Relaxed structures: Pnnm OsSb2(101) on Pm-3m BaSnO3(100)

2 cells of OsSb2(101) on 5 of BaSnO3(100), with [11-1] along [012]; the film is strained by −2.7% and −3.7% in the plane and +1.6% along its normal. The learned potential PET-MAD placed the film on the substrate, for up to three pairs of terminations. DFT then relaxed up to 6 Å on each side of the interface, with the rest of the substrate held and the rest of the film rigid, and the same atoms of each slab alone.

The interface (25 Ba, 75 O, 32 Os, 64 Sb and 25 Sn atoms), relaxed in r2SCAN+rVV10:
221
Lattice="4.1233 8.2465 0 -8.2465 4.1233 0 0 0 56" pbc="T T F"
O -2.065 2.06 6.964
O -6.188 6.183 6.964
O -2.065 6.183 6.964
O 2.059 6.183 6.964
O -2.065 10.307 6.964
Ba -8.245 4.122 7.088
Ba -4.122 4.122 7.088
Ba 0.001 4.122 7.088
Ba -4.122 8.245 7.088
Ba 0.001 8.245 7.088
Sn -2.063 2.059 9.003
O 0 2.06 9.024
O -6.184 4.122 9.025
O -2.061 4.122 9.025
Sn -6.186 6.183 9.003
O -4.123 6.183 9.024
Sn -2.063 6.183 9.003
O 0 6.183 9.024
Sn 2.061 6.183 9.003
O -6.184 8.245 9.025
O -2.061 8.245 9.025
O 2.062 8.245 9.025
O -4.123 10.307 9.024
Sn -2.063 10.306 9.003
O 0 10.307 9.024
O -2.063 2.062 11.074
Ba -4.126 4.12 11.103
Ba -0.003 4.12 11.103
O -6.186 6.185 11.074
O -2.063 6.185 11.074
O 2.061 6.185 11.074
Ba -4.126 8.244 11.103
Ba -0.002 8.244 11.103
Ba 4.121 8.244 11.103
O -2.063 10.309 11.074
O -4.123 2.062 13.137
Sn -2.062 2.062 13.137
O 0 2.062 13.137
O -6.185 4.123 13.137
O -2.062 4.123 13.137
O 2.062 4.123 13.137
Sn -6.185 6.185 13.137
O -4.123 6.185 13.137
Sn -2.062 6.185 13.137
O 0 6.185 13.137
Sn 2.062 6.185 13.137
O -2.062 8.247 13.137
O 2.062 8.246 13.137
O -4.123 10.308 13.137
Sn -2.062 10.308 13.137
Ba 0 0 15.199
O -2.062 2.062 15.199
Ba -4.123 4.123 15.199
Ba 0 4.123 15.199
O -6.185 6.185 15.199
O -2.062 6.185 15.199
O 2.062 6.185 15.199
Ba -4.123 8.246 15.199
Ba 0 8.246 15.199
O -2.062 10.308 15.199
O -4.123 2.062 17.26
Sn -2.062 2.062 17.26
O 0 2.062 17.26
O -6.185 4.123 17.26
O -2.062 4.123 17.26
O 2.062 4.123 17.26
Sn -6.185 6.185 17.26
O -4.123 6.185 17.26
Sn -2.062 6.185 17.26
O 0 6.185 17.26
Sn 2.062 6.185 17.26
O -2.062 8.247 17.26
O 2.062 8.246 17.26
O -4.123 10.308 17.26
Sn -2.062 10.308 17.26
Ba 0 0 19.322
O -2.062 2.062 19.322
Ba -4.123 4.123 19.322
Ba 0 4.123 19.322
O -6.185 6.185 19.322
O -2.062 6.185 19.322
O 2.062 6.185 19.322
Ba -4.123 8.246 19.322
Ba 0 8.246 19.322
O -2.062 10.308 19.322
O -2.066 4.127 21.278
O -4.132 10.34 21.345
O -0.006 2.049 21.39
Sn -2.067 2.085 21.364
O -6.178 4.118 21.426
O 2.06 4.128 21.381
Sn -6.193 6.195 21.413
O -4.127 6.178 21.432
Sn -2.046 6.165 21.367
O 0.023 6.194 21.388
Sn 2.069 6.194 21.386
O -2.085 8.219 21.361
O 2.036 8.27 21.445
Sn -2.087 10.284 21.382
O -0.018 10.29 21.399
Ba -4.16 4.122 23.339
Ba -0.007 0.06 23.405
O -2.055 2.317 23.42
O -1.92 6.077 23.408
Ba -0.07 8.235 23.428
O -2.152 10.124 23.447
Ba 0.123 4.117 23.524
O 2.159 6.111 23.463
O -6.269 6.29 23.517
Ba -4.177 8.192 23.474
O -6.206 4.043 25.044
O -4.038 6.086 25.117
O 1.984 8.362 25.171
Sn -2.086 2.103 25.41
Sn -2.045 6.089 25.442
O -0.009 6.295 25.496
Sn 2.01 6.37 25.5
Sn -2.198 10.365 25.5
O -4.184 2.134 25.649
O -2.187 8.232 25.559
O -0.038 1.93 25.651
O 2.097 4.246 25.718
Sn -5.976 5.926 25.688
O -1.931 4.102 25.899
O -4.213 10.431 25.954
Sb -2.312 8.002 27.71
Sb -0.194 1.799 27.762
Sb -3.89 2.061 27.803
Sb -5.881 8.311 27.771
Os -1.88 3.653 28.207
Os -3.92 9.912 28.26
Os -5.998 5.868 28.363
Os 0.152 7.849 28.397
Sb -6.171 3.352 28.724
Sb 0.004 5.327 28.728
Sb -3.517 5.586 28.661
Sb 2.687 7.704 28.72
Sb -2.369 2.589 30.558
Sb -7.079 6.401 30.642
Sb -0.899 8.452 30.635
Sb -4.421 8.786 30.563
Os -0.429 4.212 31.124
Os -4.516 6.279 31.106
Os 1.664 8.331 31.119
Os -2.48 10.414 31.104
Sb -4.647 3.771 31.663
Sb 1.53 5.824 31.663
Sb -2.015 6.138 31.68
Sb -4.072 12.333 31.688
Sb -0.969 3.066 33.44
Sb -5.678 6.866 33.437
Sb 0.507 8.928 33.437
Sb -3.031 9.251 33.44
Os -1.079 0.559 34.002
Os -5.206 2.624 34
Os 0.979 4.686 34
Os -3.141 6.744 34.002
Sb -3.254 4.235 34.558
Sb -6.788 4.576 34.565
Sb 2.931 6.297 34.558
Sb -0.603 6.638 34.565
Sb -2.211 1.149 36.317
Sb 0.436 3.534 36.32
Sb -4.273 7.334 36.317
Sb -1.626 9.719 36.32
Os 0.325 1.027 36.881
Os -3.801 3.092 36.88
Os 2.384 5.154 36.88
Os -1.736 7.212 36.881
Sb -1.849 4.703 37.438
Sb -5.384 5.044 37.444
Sb 0.801 7.106 37.444
Sb -3.911 10.888 37.438
Sb -0.806 1.618 39.197
Sb 1.84 4.003 39.2
Sb -2.868 7.803 39.197
Sb -0.221 10.188 39.2
Os -2.396 3.561 39.759
Os -6.516 5.619 39.761
Os -0.332 7.68 39.761
Os -4.458 9.746 39.759
Sb -0.444 5.172 40.317
Sb -3.979 5.513 40.324
Sb 2.206 7.574 40.324
Sb -2.506 11.357 40.317
Sb 0.598 2.086 42.076
Sb -2.94 2.409 42.079
Sb -1.463 8.271 42.076
Sb -5.001 8.594 42.079
Os -0.992 4.029 42.639
Os -5.112 6.087 42.641
Os 1.073 8.148 42.641
Os -3.053 10.214 42.639
Sb -5.224 3.578 43.197
Sb 0.96 5.64 43.197
Sb -2.574 5.981 43.204
Sb 3.611 8.042 43.204
Sb -1.526 2.887 44.985
Sb -6.226 6.684 44.984
Sb -0.041 8.745 44.984
Sb -3.588 9.072 44.985
Os 0.407 4.484 45.485
Os -3.722 6.566 45.485
Os 2.463 8.627 45.485
Os -1.655 10.669 45.485
Sb -3.813 4.066 46.056
Sb -7.348 4.369 46.062
Sb 2.371 6.127 46.056
Sb -1.163 6.431 46.062
Sb -0.002 3.378 48.048
Sb -4.714 7.211 48.047
Sb 1.471 9.273 48.047
Sb -2.063 9.563 48.048
Os -0.112 0.813 48.296
Os -4.282 3.014 48.295
Os 1.902 5.075 48.295
Os -2.173 6.998 48.296
Sb -2.39 4.553 48.998
Sb -5.924 4.838 48.999
Sb 0.261 6.899 48.999
Sb -4.451 10.738 48.998

The strained slab of Pnnm OsSb2(101) alone (32 Os and 64 Sb atoms), relaxed in r2SCAN+rVV10:
96
Lattice="4.1233 8.2465 0 -8.2465 4.1233 0 0 0 34.56" pbc="T T F"
Sb -0.236 1.72 6.485
Sb -3.784 2.055 6.487
Sb -2.298 7.905 6.486
Sb -5.846 8.24 6.487
Os -1.88 3.526 7.34
Os -6.077 5.809 7.339
Os 0.108 7.87 7.339
Os -3.942 9.711 7.34
Sb -6.208 3.218 7.609
Sb -0.024 5.28 7.609
Sb -3.539 5.52 7.61
Sb 2.646 7.582 7.61
Sb -2.395 2.487 9.556
Sb -7.114 6.33 9.554
Sb -0.929 8.391 9.554
Sb -4.457 8.672 9.556
Os -0.43 4.157 10.087
Os -4.539 6.174 10.088
Os 1.646 8.236 10.088
Os -2.492 10.342 10.087
Sb -4.686 3.683 10.63
Sb 1.499 5.745 10.63
Sb -2.042 6.06 10.634
Sb -4.104 12.245 10.634
Sb -0.993 2.978 12.402
Sb -5.702 6.778 12.399
Sb 0.483 8.839 12.399
Sb -3.055 9.163 12.402
Os 0.955 4.598 12.962
Os -3.165 6.655 12.964
Os 3.02 8.717 12.964
Os -1.107 10.782 12.962
Sb -3.278 4.147 13.52
Sb -6.812 4.488 13.527
Sb 2.907 6.208 13.52
Sb -0.628 6.549 13.527
Sb 0.411 3.446 15.282
Sb -4.297 7.246 15.279
Sb 1.888 9.308 15.279
Sb -1.65 9.631 15.282
Os 0.301 0.939 15.843
Os -3.825 3.004 15.842
Os 2.36 5.066 15.842
Os -1.76 7.124 15.843
Sb -1.873 4.615 16.4
Sb -5.408 4.956 16.407
Sb 0.777 7.018 16.407
Sb -3.935 10.8 16.4
Sb -0.831 1.529 18.159
Sb 1.816 3.914 18.162
Sb -2.892 7.714 18.159
Sb -0.245 10.099 18.162
Os -2.421 3.472 18.722
Os -6.54 5.53 18.723
Os -0.356 7.592 18.723
Os -4.482 9.657 18.722
Sb -0.468 5.083 19.28
Sb -4.003 5.424 19.286
Sb 2.182 7.486 19.286
Sb -2.53 11.268 19.28
Sb 0.574 1.998 21.038
Sb -2.964 2.321 21.041
Sb -1.487 8.182 21.038
Sb -5.025 8.506 21.041
Os -1.016 3.941 21.601
Os -5.136 5.998 21.603
Os 1.049 8.06 21.603
Os -3.077 10.126 21.601
Sb -5.249 3.49 22.159
Sb 0.936 5.552 22.159
Sb -2.598 5.893 22.166
Sb 3.587 7.954 22.166
Sb -1.55 2.799 23.947
Sb -6.25 6.595 23.947
Sb -0.065 8.657 23.947
Sb -3.612 8.983 23.947
Os 0.383 4.395 24.447
Os -3.746 6.477 24.448
Os 2.439 8.539 24.448
Os -1.679 10.58 24.447
Sb -3.838 3.977 25.019
Sb -7.373 4.281 25.024
Sb 2.347 6.039 25.019
Sb -1.188 6.343 25.024
Sb -0.026 3.29 27.01
Sb -4.738 7.123 27.009
Sb 1.447 9.184 27.009
Sb -2.087 9.475 27.01
Os -0.136 0.725 27.258
Os -4.307 2.925 27.257
Os 1.878 4.987 27.257
Os -2.197 6.91 27.258
Sb -2.414 4.465 27.96
Sb -5.948 4.75 27.961
Sb 0.237 6.811 27.961
Sb -4.475 10.649 27.96

The interface (25 Ba, 75 O, 32 Os, 64 Sb and 25 Sn atoms), relaxed in r2SCAN+rVV10:
221
Lattice="4.1233 8.2465 0 -8.2465 4.1233 0 0 0 56" pbc="T T F"
Sn -2.063 2.06 6.681
O -0.001 2.059 6.663
O -6.182 4.122 6.663
O -2.059 4.122 6.663
Sn -6.187 6.184 6.681
O -4.124 6.182 6.663
Sn -2.063 6.184 6.681
O -0.001 6.182 6.663
Sn 2.06 6.184 6.681
O -6.182 8.245 6.663
O -2.059 8.245 6.663
O 2.064 8.245 6.663
O -4.124 10.306 6.663
Sn -2.063 10.307 6.681
O -0.001 10.306 6.663
O -2.062 2.061 8.707
Ba -4.125 4.12 8.654
Ba -0.002 4.12 8.654
O -6.185 6.184 8.707
O -2.062 6.184 8.707
O 2.062 6.184 8.707
Ba -4.125 8.243 8.654
Ba -0.002 8.243 8.654
Ba 4.122 8.243 8.654
O -2.062 10.307 8.707
O -4.123 2.061 10.764
Sn -2.061 2.06 10.769
O 0.001 2.061 10.764
O -6.183 4.122 10.764
O -2.059 4.122 10.764
Sn -6.184 6.183 10.769
O -4.123 6.184 10.764
Sn -2.061 6.183 10.769
O 0.001 6.184 10.764
Sn 2.062 6.183 10.769
O -6.183 8.245 10.764
O -2.059 8.245 10.764
O 2.064 8.245 10.764
O -4.122 10.308 10.764
Sn -2.061 10.306 10.769
Ba 0 0 12.824
O -2.062 2.062 12.824
Ba -4.123 4.123 12.824
Ba 0 4.123 12.824
O -6.185 6.185 12.824
O -2.062 6.185 12.824
O 2.062 6.185 12.824
Ba -4.123 8.246 12.824
Ba 0 8.246 12.824
O -2.062 10.308 12.824
O -4.123 2.062 14.886
Sn -2.062 2.062 14.886
O 0 2.062 14.886
O -6.185 4.123 14.886
O -2.062 4.123 14.886
O 2.062 4.123 14.886
Sn -6.185 6.185 14.886
O -4.123 6.185 14.886
Sn -2.062 6.185 14.886
O 0 6.185 14.886
Sn 2.062 6.185 14.886
O -2.062 8.247 14.886
O 2.062 8.246 14.886
O -4.123 10.308 14.886
Sn -2.062 10.308 14.886
Ba 0 0 16.947
O -2.062 2.062 16.947
Ba -4.123 4.123 16.947
Ba 0 4.123 16.947
O -6.185 6.185 16.947
O -2.062 6.185 16.947
O 2.062 6.185 16.947
Ba -4.123 8.246 16.947
Ba 0 8.246 16.947
O -2.062 10.308 16.947
O -4.123 2.062 19.009
Sn -2.062 2.062 19.009
O 0 2.062 19.009
O -6.185 4.123 19.009
O -2.062 4.123 19.009
O 2.062 4.123 19.009
Sn -6.185 6.185 19.009
O -4.123 6.185 19.009
Sn -2.062 6.185 19.009
O 0 6.185 19.009
Sn 2.062 6.185 19.009
O -2.062 8.247 19.009
O 2.062 8.246 19.009
O -4.123 10.308 19.009
Sn -2.062 10.308 19.009
Ba -4.129 4.113 21.04
Ba 0.01 4.131 21.039
O -2.102 2.012 21.066
O -6.181 6.188 21.06
O -2.012 6.229 21.062
O 2.1 6.191 21.084
Ba 0.003 8.248 21.06
Ba -4.12 8.253 21.054
O -2.095 10.302 21.081
Ba -4.12 12.363 21.054
O 0.011 2.074 23.023
O -2.061 4.126 22.999
O -4.122 6.186 23.025
Sn -2.062 2.048 23.117
O -6.187 4.079 23.142
Sn -6.179 6.18 23.108
Sn -2.049 6.204 23.11
O 2.079 4.163 23.162
O 0.05 6.211 23.164
Sn 2.097 6.197 23.173
O 2.083 8.221 23.188
O -2.066 8.27 23.161
Sn -2.085 10.291 23.172
O -0.032 10.278 23.165
O -4.122 10.304 23.279
Ba -4.052 4.134 24.959
Ba -0.045 4.122 24.957
O -2.008 2.111 25.114
O -6.165 6.168 25.105
O -2.096 6.16 25.105
Ba 0.039 0.19 25.183
Ba -4.16 8.034 25.197
Ba 0.011 8.246 25.198
O 2.055 6.227 25.443
O -2.055 10.26 25.376
Sb -2.211 10.149 27.534
Sb 2.355 6.208 27.6
Sb -0.321 3.81 28.197
Sb -3.805 4.223 28.23
Os -3.95 11.833 28.509
Os -6.068 7.937 28.626
Os 0.133 9.975 28.61
Os -1.874 5.749 28.758
Sb -6.24 5.378 28.944
Sb 0.019 7.424 28.939
Sb -3.519 7.735 28.872
Sb -1.485 1.383 29.017
Sb -4.394 10.844 30.805
Sb 1.22 4.383 30.905
Sb -0.887 10.519 30.86
Sb -2.347 4.656 30.987
Os -2.432 2.138 31.447
Os -6.566 4.235 31.425
Os -0.366 6.315 31.413
Os -4.481 8.357 31.401
Sb 0.082 2.04 31.976
Sb -4.647 5.858 31.97
Sb 1.57 7.894 31.971
Sb -1.986 8.208 31.961
Sb -3.582 2.752 33.735
Sb -0.935 5.137 33.738
Sb -5.643 8.937 33.735
Sb -2.996 11.322 33.738
Os -1.045 2.629 34.3
Os -5.171 4.695 34.298
Os 1.014 6.756 34.298
Os -3.107 8.814 34.3
Sb -3.219 6.306 34.856
Sb -6.754 6.647 34.863
Sb 2.966 8.367 34.856
Sb -0.569 8.708 34.863
Sb -2.177 3.22 36.615
Sb -5.715 3.544 36.618
Sb 0.47 5.605 36.618
Sb -4.238 9.405 36.615
Os 0.36 3.098 37.179
Os -3.767 5.163 37.178
Os 2.418 7.225 37.178
Os -1.702 9.283 37.179
Sb 0.247 0.589 37.736
Sb -1.815 6.774 37.736
Sb -5.349 7.115 37.742
Sb 0.836 9.177 37.742
Sb -0.772 3.688 39.495
Sb -4.31 4.012 39.498
Sb 1.875 6.073 39.498
Sb -2.834 9.873 39.495
Os 1.765 3.566 40.059
Os -2.362 5.631 40.057
Os 3.823 7.693 40.057
Os -0.297 9.751 40.059
Sb -1.883 1.398 40.622
Sb -6.595 5.181 40.615
Sb -0.41 7.242 40.615
Sb -3.944 7.583 40.622
Sb 0.633 4.157 42.374
Sb -2.905 4.48 42.377
Sb -1.429 10.341 42.374
Sb -4.967 10.665 42.377
Os -3.015 1.973 42.939
Os -7.142 4.038 42.937
Os -0.957 6.1 42.937
Os -5.077 8.158 42.939
Sb -0.478 1.867 43.502
Sb -5.19 5.649 43.495
Sb 0.995 7.711 43.495
Sb -2.54 8.052 43.502
Sb -4.13 2.57 45.282
Sb 2.055 4.631 45.282
Sb -1.491 4.958 45.283
Sb -3.553 11.143 45.283
Os -1.626 2.451 45.784
Os -5.744 4.493 45.783
Os 0.441 6.554 45.783
Os -3.688 8.636 45.784
Sb 0.933 2.317 46.36
Sb -3.779 6.136 46.354
Sb 2.406 8.198 46.354
Sb -1.129 8.502 46.36
Sb -2.618 3.097 48.345
Sb -6.152 3.387 48.346
Sb 0.033 5.449 48.346
Sb -4.679 9.282 48.345
Os -0.077 2.884 48.594
Os -4.248 5.084 48.593
Os 1.937 7.146 48.593
Os -2.139 9.069 48.594
Sb -0.293 0.439 49.296
Sb -2.355 6.624 49.296
Sb -5.889 6.909 49.297
Sb 0.296 8.97 49.297
